Relaxed surfaces of NiIr5Li3Zn (Cm)

Miller indices refer to the conventional cell with roughly a = 9.7 Å, b = 2.7 Å, c = 10.2 Å, beta = 92.5°. A slab's termination, or an adsorbate's site, needn't be the most stable one. Unless it was free, the lattice is the bulk crystal's, which may come from another functional.

A (20-1) slab (15 Ir, 9 Li, 3 Ni and 3 Zn atoms), relaxed in r2SCAN with the first 10 atoms held:
30
Lattice="2.671 0 0 1.3355 11.0561 0 0 0 26.9835" pbc="T T F"
Ir 1.336 4.224 11.621
Li 1.336 1.681 11.746
Li 1.336 7.95 12.532
Ni 1.336 10.465 12.497
Ir 2.671 5.726 13.48
Ir 2.671 3.097 13.604
Ir 1.336 0.891 14.144
Zn 2.671 9.415 14.403
Ir 1.336 7.317 15.055
Li 1.336 4.439 15.363
Li 2.671 3.742 7.169
Ir 2.671 6.434 7.321
Li 2.671 9.572 7.867
Ni 1.336 1.414 8.209
Ir 1.336 5.062 9.073
Ir 1.336 7.707 9.19
Ir 2.671 2.904 9.634
Zn 2.671 0.242 9.833
Ir 2.671 9.316 10.671
Li 2.671 6.344 10.927
Ir 2.671 2.237 16.099
Li 1.336 10.785 16.168
Ni 2.671 8.625 16.927
Li 2.671 6.113 17.022
Ir 1.336 3.799 17.901
Ir 1.336 1.145 18.098
Ir 1.336 10.051 18.502
Zn 1.336 7.582 19.028
Ir 2.671 5.394 19.389
Li 2.671 2.62 19.824

A (001) slab (10 Ir, 6 Li, 2 Ni and 2 Zn atoms), relaxed in r2SCAN with the first 10 atoms held:
20
Lattice="2.671 0 0 -1.3355 4.8695 0 0 0 32.7966" pbc="T T F"
Li 0 1.274 11.532
Ir 1.336 2.801 13.228
Ir 1.336 0.201 13.466
Ir 0 1.58 15.271
Li 1.336 3.936 15.508
Ni 1.336 0.665 17.288
Zn 0 2.833 17.486
Ir 1.336 4.271 19.147
Li 1.336 1.706 19.579
Ir 0 3.466 21.236
Ni 1.336 1.153 7.323
Zn 0 3.239 7.338
Ir 1.336 4.735 9.023
Li 1.336 2.171 9.474
Ir 0 3.905 11.113
Li 0 0.824 21.692
Ir 1.336 2.372 23.364
Ir 0 4.611 23.65
Ir 0 1.247 25.32
Li 1.336 3.552 25.83

A (100) slab (30 Ir, 18 Li, 6 Ni and 6 Zn atoms), relaxed in r2SCAN with the first 24 atoms held:
60
Lattice="5.3421 0 0 0 10.1379 0 0 0 28.9149" pbc="T T F"
Ir 0 4.069 11.714
Ir 2.671 4.069 11.714
Li 1.336 9.909 12.025
Li 4.007 9.909 12.025
Ir 1.336 6.162 12.846
Ir 4.007 6.162 12.846
Zn 0 1.909 13.061
Zn 2.671 1.909 13.061
Ir 0 8.329 13.855
Ir 2.671 8.329 13.855
Li 1.336 3.933 14.078
Li 4.007 3.933 14.078
Ir 1.336 0.312 14.569
Ir 4.007 0.312 14.569
Ir 0 6.023 15.123
Ir 2.671 6.023 15.123
Ni 0 2.224 15.752
Ni 2.671 2.224 15.752
Li 1.336 8.001 16.112
Li 4.007 8.001 16.112
Ir 1.336 4.279 16.579
Ir 4.007 4.279 16.579
Li 0 10.118 16.89
Li 2.671 10.118 16.89
Li 0 8.885 7.128
Ir 0 6.311 8.082
Ir 2.671 6.323 8.086
Zn 1.352 1.728 8.166
Zn 3.99 1.728 8.166
Li 0 3.826 9.091
Li 2.671 3.85 9.072
Ir 1.355 8.242 9.226
Ir 3.987 8.242 9.226
Ir 0 0.242 9.665
Ir 2.671 0.242 9.723
Ir 1.333 5.791 10.254
Ir 4.009 5.791 10.254
Ni 1.33 2.07 10.9
Ni 4.012 2.07 10.9
Li 0 7.771 11.318
Li 2.671 7.772 11.337
Ir 0 6.372 17.731
Ir 2.671 6.367 17.729
Zn 1.338 2.075 17.892
Zn 4.004 2.075 17.892
Li 0 4.143 18.846
Ir 1.34 8.549 18.754
Ir 4.002 8.549 18.753
Li 2.671 4.105 18.852
Ir 0 0.523 19.454
Ir 2.671 0.531 19.504
Ir 1.341 6.195 19.998
Ir 4.001 6.195 19.998
Ni 1.239 2.555 20.372
Ni 4.104 2.555 20.371
Li 0 8.223 20.948
Li 2.671 8.205 20.947
Ir 0 4.448 21.287
Ir 2.671 4.415 21.256
Li 2.674 1.68 22.097

A (201) slab (15 Ir, 9 Li, 3 Ni and 3 Zn atoms), relaxed in r2SCAN with the first 10 atoms held:
30
Lattice="2.671 0 0 -1.3355 11.4341 0 0 0 25.2839" pbc="T T F"
Zn 1.336 0.826 11.501
Li 1.336 9.883 11.473
Li 0 3.09 11.56
Ir 1.336 5.426 11.617
Li 0 7.637 11.67
Ir 0 0.022 13.545
Ir 0 4.467 13.676
Ni 1.336 2.255 13.803
Ir 1.336 6.843 13.81
Ir 0 9.233 13.802
Li 1.336 1.008 6.957
Ir 0 3.221 7.309
Li 0 7.854 7.279
Li 1.336 5.36 7.417
Zn 1.336 10.207 7.4
Ir 1.336 2.196 9.321
Ir 0 9.19 9.36
Ni 0 0.062 9.477
Ir 0 4.547 9.533
Ir 1.336 6.956 9.456
Li 1.336 0.686 15.843
Zn 0 3.052 15.828
Li 1.336 5.335 15.888
Ir 0 7.689 15.921
Li 1.336 9.906 15.964
Ir 1.336 2.291 17.855
Ni 0 4.533 18.013
Ir 1.336 6.757 17.95
Ir 1.336 11.431 18.013
Ir 0 9.124 18.063

A (101) slab (15 Ir, 9 Li, 3 Ni and 3 Zn atoms), relaxed in r2SCAN with the first 10 atoms held:
30
Lattice="2.671 0 0 0 14.3571 0 0 0 24.0566" pbc="T T F"
Li 1.336 3.211 10.595
Ni 1.336 9.624 10.811
Ir 0 1.086 11.209
Ir 0 7.417 11.237
Li 1.336 13.198 11.856
Ir 1.336 5.373 12.149
Zn 0 11.021 12.48
Ir 0 3.097 12.875
Li 1.336 8.746 13.168
Ir 1.336 0.79 13.461
Li 0 14.252 7.116
Ni 0 6.033 7.538
Ir 1.336 12.059 7.765
Ir 1.336 3.99 8.054
Li 0 9.742 8.28
Ir 0 1.881 8.743
Zn 1.336 7.431 9.01
Ir 1.336 13.974 9.461
Li 0 5.246 9.835
Ir 0 11.664 10
Li 0 6.684 13.947
Ni 0 13.031 14.141
Ir 1.336 4.537 14.635
Ir 1.336 10.893 14.634
Li 0 2.291 15.395
Ir 0 8.846 15.529
Zn 1.336 14.111 15.878
Ir 1.336 6.683 16.12
Li 0 11.685 16.653
Ir 0 4.583 16.845

A (40-1) slab (25 Ir, 15 Li, 5 Ni and 5 Zn atoms), relaxed in r2SCAN with the first 20 atoms held:
50
Lattice="2.671 0 0 1.3355 20.6474 0 0 0 27.4818" pbc="T T F"
Ni 1.336 11.57 11.445
Ir 1.336 15.411 11.729
Ir 1.336 5.288 11.937
Li 1.336 9.122 12.022
Ir 2.671 19.844 12.233
Li 1.336 2.831 12.609
Ir 2.671 13.373 12.732
Li 2.671 17.101 13.156
Ir 2.671 7.155 13.428
Zn 2.671 10.956 13.533
Ni 2.671 0.775 13.833
Ir 2.671 4.616 14.117
Ir 1.336 15.14 14.326
Li 1.336 18.974 14.411
Ir 1.336 9.049 14.622
Li 1.336 12.684 14.998
Ir 1.336 2.578 15.121
Li 1.336 6.306 15.544
Ir 2.671 17.008 15.817
Zn 1.336 0.162 15.921
Ir 2.671 6.486 7.299
Li 2.671 3.837 7.723
Zn 1.336 11.823 8.703
Ir 1.336 8.131 8.811
Ni 1.336 1.783 9.226
Ir 1.336 5.548 9.303
Li 2.671 19.609 9.478
Ir 2.671 16.266 9.66
Ir 2.671 10.048 9.88
Li 2.671 13.68 10.146
Ir 2.671 3.545 10.294
Li 2.671 7.237 10.796
Zn 2.671 1.011 11.08
Ir 1.336 17.973 11.121
Ni 2.671 10.723 16.18
Ir 2.671 14.451 16.51
Ir 2.671 4.344 16.728
Li 2.671 8.297 16.81
Ir 1.336 18.865 17.092
Li 2.671 1.943 17.303
Ir 1.336 12.459 17.415
Li 1.336 16.155 17.915
Ir 1.336 6.233 18.176
Ni 1.336 0.104 18.402
Zn 1.336 10.163 18.458
Ir 1.336 3.681 18.907
Ir 2.671 8.11 19.284
Li 2.671 18.709 19.369
Ir 2.671 1.682 19.737
Li 2.671 5.477 20.286

A (201) slab (30 Ir, 18 Li, 6 Ni and 6 Zn atoms), relaxed in r2SCAN with the first 30 atoms held:
60
Lattice="2.671 0 0 0 22.8682 0 0 0 27.4568" pbc="T T F"
Zn 1.336 0.826 11.501
Li 1.336 9.883 11.473
Zn 0 12.26 11.501
Li 0 21.318 11.473
Li 0 3.09 11.56
Ir 1.336 5.426 11.617
Li 1.336 14.524 11.56
Ir 0 16.86 11.617
Li 0 7.637 11.67
Li 1.336 19.071 11.67
Ir 0 0.022 13.545
Ir 1.336 11.456 13.545
Ir 0 4.467 13.676
Ir 1.336 15.901 13.676
Ni 1.336 2.255 13.803
Ir 1.336 6.843 13.81
Ir 0 9.233 13.802
Ni 0 13.689 13.803
Ir 0 18.277 13.81
Ir 1.336 20.667 13.802
Li 1.336 0.709 15.787
Zn 0 3.085 15.814
Li 0 12.143 15.787
Zn 1.336 14.519 15.814
Li 1.336 5.349 15.873
Ir 0 7.685 15.931
Li 0 16.784 15.873
Ir 1.336 19.119 15.931
Li 1.336 9.896 15.983
Li 0 21.33 15.983
Li 0 12.412 7.072
Zn 1.336 10.074 7.35
Ir 1.336 14.739 7.324
Li 0 17.04 7.376
Li 0 6.043 7.567
Ir 0 9.153 9.31
Ir 0 13.664 9.334
Ir 1.336 2.24 9.414
Ir 1.336 20.675 9.379
Ni 0 0.022 9.519
Ir 0 4.476 9.544
Ir 1.336 6.948 9.504
Ni 1.336 11.479 9.476
Ir 1.336 16.054 9.509
Ir 0 18.445 9.528
Ir 1.336 2.209 17.828
Ir 0 13.776 17.845
Ni 0 4.447 18.009
Ir 1.336 6.755 18.017
Ni 1.336 16.001 18.01
Ir 0 18.186 17.954
Ir 0 9.11 18.14
Ir 1.336 11.561 18.141
Ir 1.336 20.533 18.082
Ir 0 22.828 18.062
Li 0 2.535 19.973
Zn 1.336 5.073 19.975
Li 0 7.653 20.234
Ir 1.336 10.091 20.2
Li 0 12.382 20.254
